Relaxed structures: amorphous Ta0.7P0.3O2.5 on GaN

The learned potential PET-MAD made the insulator by melting and quenching. DFT then relaxed each cell, the stacks only partly.

A periodic stack with two interfaces, and hydrogen caps where the channel is cut (Ga120H18N120O84P9Ta21), relaxed in r2SCAN:
372
Lattice="9.5674 5.5237 0 -9.5674 5.5237 0 0 0 47.1269" pbc="T T T"
Ga -1.63 2.753 0.049
Ga 1.603 2.776 0.041
Ga -6.372 5.521 0.013
Ga -3.203 5.509 0.039
Ga 3.161 5.548 0.001
Ga 6.34 5.457 0.025
Ga 1.589 8.303 0.027
Ga -0.026 5.511 0.137
Ga 4.78 8.285 0.127
N -0.017 1.853 0.601
N -8.015 4.64 0.583
N 4.717 4.568 0.629
N -3.221 7.355 0.593
N -0.02 7.384 0.642
N -1.601 10.08 0.604
N -4.793 4.614 0.693
N -1.628 4.585 0.707
N 1.584 4.611 0.662
N 6.366 7.299 0.663
N -6.378 7.363 0.66
N 3.182 7.383 0.678
Ga -0.001 1.84 2.578
Ga -7.981 4.614 2.564
Ga -4.786 4.612 2.62
Ga -1.604 4.6 2.629
Ga 1.599 4.603 2.608
Ga 4.77 4.592 2.577
Ga -6.369 7.368 2.589
Ga -3.196 7.369 2.565
Ga -0.007 7.378 2.594
Ga 3.186 7.365 2.613
Ga 6.379 7.351 2.609
Ga -1.591 10.117 2.566
N 0 0 3.237
N -4.784 2.762 3.237
N -1.595 2.762 3.237
N 1.595 2.762 3.237
N 4.784 2.762 3.237
N -6.378 5.524 3.237
N -3.189 5.524 3.237
N 0 5.524 3.237
N 3.189 5.524 3.237
N 6.378 5.524 3.237
N -1.595 8.286 3.237
N 1.595 8.286 3.237
Ga 0 0 5.194
Ga -4.784 2.762 5.194
Ga -1.595 2.762 5.194
Ga 1.595 2.762 5.194
Ga 4.784 2.762 5.194
Ga -6.378 5.524 5.194
Ga -3.189 5.524 5.194
Ga 0 5.524 5.194
Ga 3.189 5.524 5.194
Ga 6.378 5.524 5.194
Ga -1.595 8.286 5.194
Ga 1.595 8.286 5.194
N -3.189 1.841 5.835
N 0 1.841 5.835
N 3.189 1.841 5.835
N -7.973 4.603 5.835
N -4.784 4.603 5.835
N -1.595 4.603 5.835
N 1.595 4.603 5.835
N 4.784 4.603 5.835
N 7.973 4.603 5.835
N -3.189 7.365 5.835
N 0 7.365 5.835
N 3.189 7.365 5.835
Ga -3.189 1.841 7.792
Ga 0 1.841 7.792
Ga 3.189 1.841 7.792
Ga -7.973 4.603 7.792
Ga -4.784 4.603 7.792
Ga -1.595 4.603 7.792
Ga 1.595 4.603 7.792
Ga 4.784 4.603 7.792
Ga 7.973 4.603 7.792
Ga -3.189 7.365 7.792
Ga 0 7.365 7.792
Ga 3.189 7.365 7.792
N 0 0 8.432
N -4.784 2.762 8.432
N -1.595 2.762 8.432
N 1.595 2.762 8.432
N 4.784 2.762 8.432
N -6.378 5.524 8.432
N -3.189 5.524 8.432
N 0 5.524 8.432
N 3.189 5.524 8.432
N 6.378 5.524 8.432
N -1.595 8.286 8.432
N 1.595 8.286 8.432
Ga 0 0 10.389
Ga -4.784 2.762 10.389
Ga -1.595 2.762 10.389
Ga 1.595 2.762 10.389
Ga 4.784 2.762 10.389
Ga -6.378 5.524 10.389
Ga -3.189 5.524 10.389
Ga 0 5.524 10.389
Ga 3.189 5.524 10.389
Ga 6.378 5.524 10.389
Ga -1.595 8.286 10.389
Ga 1.595 8.286 10.389
N -3.189 1.841 11.029
N 0 1.841 11.029
N 3.189 1.841 11.029
N -7.973 4.603 11.029
N -4.784 4.603 11.029
N -1.595 4.603 11.029
N 1.595 4.603 11.029
N 4.784 4.603 11.029
N 7.973 4.603 11.029
N -3.189 7.365 11.029
N 0 7.365 11.029
N 3.189 7.365 11.029
H -3.189 1.841 12.049
H 0 1.841 12.049
H 3.189 1.841 12.049
H -7.973 4.603 12.049
H -1.595 4.603 12.049
H 4.784 4.603 12.049
H -3.189 7.365 12.049
H 0 7.365 12.049
H 3.189 7.365 12.049
H -3.189 1.841 16.009
H 0 1.841 16.009
H 3.189 1.841 16.009
H -7.973 4.603 16.009
H -1.595 4.603 16.009
H 4.784 4.603 16.009
H -3.189 7.365 16.009
H 0 7.365 16.009
H 3.189 7.365 16.009
N -3.189 1.841 17.029
N 0 1.841 17.029
N 3.189 1.841 17.029
N -7.973 4.603 17.029
N -4.784 4.603 17.029
N -1.595 4.603 17.029
N 1.595 4.603 17.029
N 4.784 4.603 17.029
N 7.973 4.603 17.029
N -3.189 7.365 17.029
N 0 7.365 17.029
N 3.189 7.365 17.029
Ga 0 0 17.669
Ga -4.784 2.762 17.669
Ga -1.595 2.762 17.669
Ga 1.595 2.762 17.669
Ga 4.784 2.762 17.669
Ga -6.378 5.524 17.669
Ga -3.189 5.524 17.669
Ga 0 5.524 17.669
Ga 3.189 5.524 17.669
Ga 6.378 5.524 17.669
Ga -1.595 8.286 17.669
Ga 1.595 8.286 17.669
N 0 0 19.626
N -4.784 2.762 19.626
N -1.595 2.762 19.626
N 1.595 2.762 19.626
N 4.784 2.762 19.626
N -6.378 5.524 19.626
N -3.189 5.524 19.626
N 0 5.524 19.626
N 3.189 5.524 19.626
N 6.378 5.524 19.626
N -1.595 8.286 19.626
N 1.595 8.286 19.626
Ga -3.189 1.841 20.266
Ga 0 1.841 20.266
Ga 3.189 1.841 20.266
Ga -7.973 4.603 20.266
Ga -4.784 4.603 20.266
Ga -1.595 4.603 20.266
Ga 1.595 4.603 20.266
Ga 4.784 4.603 20.266
Ga 7.973 4.603 20.266
Ga -3.189 7.365 20.266
Ga 0 7.365 20.266
Ga 3.189 7.365 20.266
N -3.189 1.841 22.223
N 0 1.841 22.223
N 3.189 1.841 22.223
N -7.973 4.603 22.223
N -4.784 4.603 22.223
N -1.595 4.603 22.223
N 1.595 4.603 22.223
N 4.784 4.603 22.223
N 7.973 4.603 22.223
N -3.189 7.365 22.223
N 0 7.365 22.223
N 3.189 7.365 22.223
Ga 0 0 22.863
Ga -4.784 2.762 22.863
Ga -1.595 2.762 22.863
Ga 1.595 2.762 22.863
Ga 4.784 2.762 22.863
Ga -6.378 5.524 22.863
Ga -3.189 5.524 22.863
Ga 0 5.524 22.863
Ga 3.189 5.524 22.863
Ga 6.378 5.524 22.863
Ga -1.595 8.286 22.863
Ga 1.595 8.286 22.863
N 0 0 24.82
N -4.784 2.762 24.82
N -1.595 2.762 24.82
N 1.595 2.762 24.82
N 4.784 2.762 24.82
N -6.378 5.524 24.82
N -3.189 5.524 24.82
N 0 5.524 24.82
N 3.189 5.524 24.82
N 6.378 5.524 24.82
N -1.595 8.286 24.82
N 1.595 8.286 24.82
Ga -3.196 1.846 25.426
Ga -7.971 4.605 25.428
Ga -3.19 7.362 25.437
Ga -1.585 10.127 25.447
Ga 0.009 1.838 25.468
Ga 3.185 1.847 25.5
Ga -4.773 4.602 25.502
Ga -1.6 4.619 25.466
Ga 1.605 4.606 25.516
Ga 4.78 4.603 25.464
Ga 0.001 7.361 25.468
Ga 3.197 7.359 25.48
N -3.193 1.851 27.334
N -7.946 4.611 27.334
N -3.176 7.372 27.34
N 0.019 1.831 27.423
N -1.6 4.64 27.41
N 4.809 4.605 27.401
N 0.015 7.361 27.437
N 3.209 7.36 27.425
N -1.542 10.127 27.391
N 3.188 1.859 27.503
N -4.745 4.616 27.492
N 1.636 4.618 27.501
Ga -1.62 2.759 27.914
Ga 6.425 5.533 27.941
Ga -9.528 5.51 28.033
Ga -6.367 5.514 28.037
Ga -4.74 8.303 28.03
Ga -1.591 8.293 27.995
Ga 1.623 8.291 27.965
Ga -4.758 2.749 28.112
Ga 0.006 5.531 28.087
Ga -3.163 5.585 28.118
Ga 1.581 2.768 28.166
Ga 3.256 5.54 28.163
O -1.624 2.883 29.745
O 6.603 5.709 29.751
O -4.399 8.233 29.849
O -1.845 8.233 29.816
O 1.635 8.57 29.806
O -6.662 5.258 29.868
O -0.148 5.331 29.935
O 4.946 7.969 29.887
O 0.375 10.771 29.879
O 1.205 2.809 30.001
O 3.689 5.592 29.955
O -3.136 6.068 29.959
P 1.646 10.02 30.313
P -3.113 7.566 30.401
Ta -0.303 3.66 30.707
Ta 5.235 6.313 30.789
O -3.054 7.755 31.914
O 1.69 9.912 31.855
O 5.437 4.72 32.03
O 5.947 7.467 32.32
O -1.099 3.488 32.418
Ta 5.808 3.512 33.386
O -3.712 4.669 33.367
Ta -2.63 2.956 33.525
O -5.178 7.741 33.562
Ta 2.177 9.55 33.669
O 3.144 7.953 33.988
O -1.448 1.423 34.153
O -6.337 5.374 34.151
O -2.123 9.78 34.167
Ta -4.375 6.133 34.364
O 4.753 5.036 34.453
O 0.586 9.845 34.526
O -3.01 7.297 34.612
O -1.715 4.335 34.899
O -3.828 2.31 35.035
Ta 4.236 6.658 35.087
Ta 8.57 5.436 35.167
O 0.763 3.516 35.7
O 2.359 6.232 35.716
O 0.422 1.12 36.05
O -4.488 5.314 36.175
O 2.801 2.039 36.34
O 7.064 5.767 36.336
P 1.364 2.272 36.458
Ta -0.855 4.332 36.452
O 4.652 6.51 37.003
O 0.321 5.835 37.106
P 1.831 6.056 37.146
O -0.455 9.92 37.131
O -1.566 2.792 37.194
P -3.821 4.84 37.468
O -2.361 5.283 37.499
Ta 6.614 7.048 37.587
O -4.008 3.353 37.723
O 2.626 4.922 37.859
O 0.952 2.812 37.968
O 2.264 7.239 38.034
P -0.256 10.715 38.387
O -4.587 5.543 38.637
O -8.508 5.939 38.569
O 8.162 6.19 38.667
Ta 3.85 6.17 38.911
O 5.71 6.487 39.169
O -0.222 9.744 39.708
Ta 0.886 2.216 39.776
O -6.595 7.221 39.784
O 3.96 4.72 40.15
Ta -5.065 6.415 40.238
O -0.839 3.025 40.348
O 3.446 7.405 40.284
O 2.125 9.577 40.639
O -3.7 7.686 40.667
O -1.119 7.378 40.816
O 1.673 3.474 40.91
P 0.751 10.148 40.9
O 0.617 0.672 41.013
O -3.799 3.028 41.027
O -2.805 5.442 41.014
P -2.417 6.933 41.295
Ta -5.637 3.265 41.424
O -5.429 5.194 41.584
Ta -2.034 3.503 41.77
Ta 3.317 4.105 41.812
O 0.248 9.757 42.272
O 3.453 2.298 42.571
O -1.354 1.9 42.709
O 2.496 5.447 42.726
O 5.021 4.245 42.805
O -1.155 4.798 42.892
O -2.64 7.222 42.868
O 3.437 8.08 43.056
O 7.634 4.61 43.249
Ta -0.478 0.34 43.382
O -3.398 3.59 43.356
O 0.428 7.049 43.351
O 1.399 0.808 43.509
Ta -1.113 6.334 44.048
Ta 6.247 3.654 44.087
Ta 2.236 6.972 44.073
Ta -6.682 7.169 44.302
P -3.25 3.652 44.852
O -4.828 8.11 45.12
O 9.075 5.772 45.239
O -1.859 7.918 45.172
O 1.899 2.796 45.346
O -3.062 5.168 45.271
O -6.195 5.692 45.321
O 3.015 5.845 45.318
O 1.726 8.245 45.336
O -2.007 2.893 45.355
O -4.53 3.052 45.446
O 6.168 4.914 45.409
O -0.225 5.567 45.458
Ga 4.746 2.741 47.01
Ga 9.503 5.544 47.032
Ga -1.619 8.241 47.04

A periodic stack with two interfaces, and hydrogen caps where the channel is cut (Ga120H18N120O84P9Ta21), relaxed in r2SCAN:
372
Lattice="9.5674 5.5237 0 -9.5674 5.5237 0 0 0 45.6589" pbc="T T T"
Ga -6.381 5.509 0.01
Ga 6.407 5.552 0.029
Ga 4.772 2.815 0.081
Ga 3.183 5.508 0.07
Ga 1.587 8.272 0.08
Ga -1.543 2.741 0.197
N -4.783 4.565 0.539
N 1.537 4.568 0.55
N -0.026 7.338 0.62
N -3.212 7.356 0.611
N -1.571 10.109 0.594
N -3.191 1.875 0.673
N -1.633 4.635 0.658
N 4.809 4.658 0.707
N -6.358 7.363 0.653
N 3.197 7.362 0.686
N 1.603 10.109 0.674
N 0.038 1.766 0.754
Ga -4.779 4.595 2.548
Ga -3.198 1.849 2.611
Ga 0.015 1.826 2.645
Ga 3.19 1.841 2.593
Ga -7.974 4.604 2.602
Ga -1.599 4.622 2.591
Ga 1.576 4.595 2.551
Ga 4.788 4.615 2.626
Ga -3.192 7.359 2.577
Ga -0.005 7.355 2.579
Ga 3.195 7.37 2.608
Ga -1.586 10.126 2.576
N 0 0 3.237
N -4.784 2.762 3.237
N -1.595 2.762 3.237
N 1.595 2.762 3.237
N 4.784 2.762 3.237
N -6.378 5.524 3.237
N -3.189 5.524 3.237
N 0 5.524 3.237
N 3.189 5.524 3.237
N 6.378 5.524 3.237
N -1.595 8.286 3.237
N 1.595 8.286 3.237
Ga 0 0 5.194
Ga -4.784 2.762 5.194
Ga -1.595 2.762 5.194
Ga 1.595 2.762 5.194
Ga 4.784 2.762 5.194
Ga -6.378 5.524 5.194
Ga -3.189 5.524 5.194
Ga 0 5.524 5.194
Ga 3.189 5.524 5.194
Ga 6.378 5.524 5.194
Ga -1.595 8.286 5.194
Ga 1.595 8.286 5.194
N -3.189 1.841 5.835
N 0 1.841 5.835
N 3.189 1.841 5.835
N -7.973 4.603 5.835
N -4.784 4.603 5.835
N -1.595 4.603 5.835
N 1.595 4.603 5.835
N 4.784 4.603 5.835
N 7.973 4.603 5.835
N -3.189 7.365 5.835
N 0 7.365 5.835
N 3.189 7.365 5.835
Ga -3.189 1.841 7.792
Ga 0 1.841 7.792
Ga 3.189 1.841 7.792
Ga -7.973 4.603 7.792
Ga -4.784 4.603 7.792
Ga -1.595 4.603 7.792
Ga 1.595 4.603 7.792
Ga 4.784 4.603 7.792
Ga 7.973 4.603 7.792
Ga -3.189 7.365 7.792
Ga 0 7.365 7.792
Ga 3.189 7.365 7.792
N 0 0 8.432
N -4.784 2.762 8.432
N -1.595 2.762 8.432
N 1.595 2.762 8.432
N 4.784 2.762 8.432
N -6.378 5.524 8.432
N -3.189 5.524 8.432
N 0 5.524 8.432
N 3.189 5.524 8.432
N 6.378 5.524 8.432
N -1.595 8.286 8.432
N 1.595 8.286 8.432
Ga 0 0 10.389
Ga -4.784 2.762 10.389
Ga -1.595 2.762 10.389
Ga 1.595 2.762 10.389
Ga 4.784 2.762 10.389
Ga -6.378 5.524 10.389
Ga -3.189 5.524 10.389
Ga 0 5.524 10.389
Ga 3.189 5.524 10.389
Ga 6.378 5.524 10.389
Ga -1.595 8.286 10.389
Ga 1.595 8.286 10.389
N -3.189 1.841 11.029
N 0 1.841 11.029
N 3.189 1.841 11.029
N -7.973 4.603 11.029
N -4.784 4.603 11.029
N -1.595 4.603 11.029
N 1.595 4.603 11.029
N 4.784 4.603 11.029
N 7.973 4.603 11.029
N -3.189 7.365 11.029
N 0 7.365 11.029
N 3.189 7.365 11.029
H -3.189 1.841 12.049
H 0 1.841 12.049
H 3.189 1.841 12.049
H -7.973 4.603 12.049
H -1.595 4.603 12.049
H 4.784 4.603 12.049
H -3.189 7.365 12.049
H 0 7.365 12.049
H 3.189 7.365 12.049
H -3.189 1.841 16.009
H 0 1.841 16.009
H 3.189 1.841 16.009
H -7.973 4.603 16.009
H -1.595 4.603 16.009
H 4.784 4.603 16.009
H -3.189 7.365 16.009
H 0 7.365 16.009
H 3.189 7.365 16.009
N -3.189 1.841 17.029
N 0 1.841 17.029
N 3.189 1.841 17.029
N -7.973 4.603 17.029
N -4.784 4.603 17.029
N -1.595 4.603 17.029
N 1.595 4.603 17.029
N 4.784 4.603 17.029
N 7.973 4.603 17.029
N -3.189 7.365 17.029
N 0 7.365 17.029
N 3.189 7.365 17.029
Ga 0 0 17.669
Ga -4.784 2.762 17.669
Ga -1.595 2.762 17.669
Ga 1.595 2.762 17.669
Ga 4.784 2.762 17.669
Ga -6.378 5.524 17.669
Ga -3.189 5.524 17.669
Ga 0 5.524 17.669
Ga 3.189 5.524 17.669
Ga 6.378 5.524 17.669
Ga -1.595 8.286 17.669
Ga 1.595 8.286 17.669
N 0 0 19.626
N -4.784 2.762 19.626
N -1.595 2.762 19.626
N 1.595 2.762 19.626
N 4.784 2.762 19.626
N -6.378 5.524 19.626
N -3.189 5.524 19.626
N 0 5.524 19.626
N 3.189 5.524 19.626
N 6.378 5.524 19.626
N -1.595 8.286 19.626
N 1.595 8.286 19.626
Ga -3.189 1.841 20.266
Ga 0 1.841 20.266
Ga 3.189 1.841 20.266
Ga -7.973 4.603 20.266
Ga -4.784 4.603 20.266
Ga -1.595 4.603 20.266
Ga 1.595 4.603 20.266
Ga 4.784 4.603 20.266
Ga 7.973 4.603 20.266
Ga -3.189 7.365 20.266
Ga 0 7.365 20.266
Ga 3.189 7.365 20.266
N -3.189 1.841 22.223
N 0 1.841 22.223
N 3.189 1.841 22.223
N -7.973 4.603 22.223
N -4.784 4.603 22.223
N -1.595 4.603 22.223
N 1.595 4.603 22.223
N 4.784 4.603 22.223
N 7.973 4.603 22.223
N -3.189 7.365 22.223
N 0 7.365 22.223
N 3.189 7.365 22.223
Ga 0 0 22.863
Ga -4.784 2.762 22.863
Ga -1.595 2.762 22.863
Ga 1.595 2.762 22.863
Ga 4.784 2.762 22.863
Ga -6.378 5.524 22.863
Ga -3.189 5.524 22.863
Ga 0 5.524 22.863
Ga 3.189 5.524 22.863
Ga 6.378 5.524 22.863
Ga -1.595 8.286 22.863
Ga 1.595 8.286 22.863
N 0 0 24.82
N -4.784 2.762 24.82
N -1.595 2.762 24.82
N 1.595 2.762 24.82
N 4.784 2.762 24.82
N -6.378 5.524 24.82
N -3.189 5.524 24.82
N 0 5.524 24.82
N 3.189 5.524 24.82
N 6.378 5.524 24.82
N -1.595 8.286 24.82
N 1.595 8.286 24.82
Ga -1.597 4.599 25.442
Ga -3.196 7.362 25.446
Ga -0.012 1.844 25.48
Ga -4.781 4.599 25.459
Ga 1.599 4.604 25.47
Ga 4.796 4.603 25.462
Ga 7.964 4.608 25.458
Ga -6.376 7.365 25.463
Ga 0.011 7.377 25.452
Ga 3.191 7.376 25.463
Ga 6.374 7.36 25.527
Ga 1.592 10.127 25.453
N -1.589 4.61 27.346
N -0.038 1.845 27.449
N 3.18 1.844 27.423
N -7.982 4.625 27.39
N -4.784 4.601 27.388
N 4.808 4.601 27.394
N 7.958 4.603 27.391
N -3.216 7.363 27.378
N 0.039 7.413 27.4
N 3.191 7.399 27.402
N 1.613 4.612 27.453
N 6.358 7.345 27.551
Ga 1.575 2.751 28.039
Ga -6.374 5.529 28.003
Ga -3.193 5.524 28.009
Ga -0.01 5.559 27.966
Ga 3.227 5.563 27.99
Ga -4.785 8.281 28.037
Ga -1.613 8.257 27.964
Ga -0.011 11.036 28.005
Ga -4.802 2.789 28.126
Ga -1.614 2.812 28.135
Ga 1.619 8.324 28.075
Ga 6.39 5.47 28.165
O -6.408 5.279 29.841
O -3.042 5.515 29.804
O -0.239 5.761 29.761
O 3.671 5.754 29.777
O -1.703 8.274 29.786
O 1.503 2.545 29.866
O 4.658 2.944 29.876
O -1.665 3.173 29.926
O 1.971 8.573 29.917
O -0.191 10.734 29.851
O -5.093 3.115 29.965
O 6.47 5.058 30.057
P -6.371 3.849 30.422
Ta -1.531 4.892 30.735
Ta 4.515 4.511 30.834
Ta -1.316 9.722 30.842
Ta 1.427 2.895 31.641
O 0.059 4.081 31.748
O 2.912 4.05 31.864
O -0.164 8.531 31.904
O -6.395 4.005 31.97
O -2.169 5.873 32.339
O -6.673 6.924 32.31
O 5.378 4.896 32.484
O 0.324 1.521 32.577
O 8.218 5.22 32.619
P -0.149 0.304 33.348
Ta -6.412 5.528 33.35
O 1.029 10.325 33.41
O -3.704 8.187 33.609
O -4.578 5.56 33.731
O 1.214 6.38 33.73
Ta 0.442 8.059 33.658
Ta -2.861 6.556 33.949
O -1.827 2.922 33.96
O 0.543 3.898 34.256
Ta 5.108 4.409 34.305
O -1.199 7.79 34.339
O 3.691 5.764 34.508
O -0.547 0.666 34.778
O 3.44 3.386 34.809
P -0.92 3.897 34.781
O -1.523 5.273 34.833
O 6.302 5.871 34.802
Ta 2.061 4.973 35.019
O -6.975 6.319 35.031
O 1.494 8.6 35.265
Ta -2.156 1.644 35.51
O -3.312 6.782 35.952
O -3.762 2.738 36.122
O 5.875 3.751 36.055
O -0.949 3.219 36.15
Ta 2.685 2.054 36.449
O 1.574 6.163 36.414
O 1.797 3.662 36.56
O -6.015 3.752 36.824
P -3.696 7.96 36.829
Ta 1.927 7.921 36.944
P 4.686 8.29 37.145
O -1.681 1.036 37.23
O 3.868 6.949 37.209
O -5.167 7.705 37.311
O 1.807 1.113 37.811
O 0.287 8.228 37.766
O -2.809 8.098 38.051
O 5.758 5.625 38.48
O -4.341 2.869 38.583
O -1.346 6.132 38.854
Ta 7.576 6.185 39.037
O 2.652 7.851 39.17
Ta -1.141 8.07 39.172
O -1.739 3.611 39.265
O -1.451 9.99 39.253
O -7.487 4.69 39.544
O 3.285 5.252 39.513
Ta 4.547 6.657 39.458
O 0.489 4.786 39.623
P -1.069 4.852 39.668
Ta 1.523 1.037 39.771
O -0.279 1.291 39.809
O 2.385 2.652 39.827
P 1.96 8.814 40.184
O 0.5 8.398 40.298
O 6.444 6.781 40.485
Ta 2.068 4.387 40.706
O -1.79 7.769 40.889
O -1.509 5.247 41.205
O 4.281 6.913 41.411
O 2.61 8.818 41.536
O 1.77 6.038 41.686
O 0.633 3.486 41.837
O -7.836 6.279 41.759
O 3.506 3.703 41.907
O 5.737 4.759 42.056
O -4.012 7.735 42.081
O -2.458 2.85 42.341
P 4.909 3.569 42.509
Ta 6.001 6.879 42.505
Ta -2.283 6.911 42.568
Ta -0.888 3.946 42.717
Ta 2.769 7.158 42.831
P -7.831 6.287 43.298
O -3.131 5.609 43.683
O -0.503 5.617 43.661
O 4.676 7.828 43.694
O -6.603 5.498 43.815
O -9.143 5.646 43.814
O -1.74 8.135 43.785
O 1.858 2.196 43.851
O 3.118 5.699 43.931
O 1.639 8.118 43.928
O 4.818 3.461 44.023
O 6.804 6.094 43.97
O -0.716 2.977 44.255
Ga -0.072 5.522 45.535
Ga 1.559 2.695 45.631
Ga -9.535 5.513 45.649
Ga -3.204 5.517 45.564
Ga 4.774 8.221 45.59
Ga -1.607 8.268 45.65
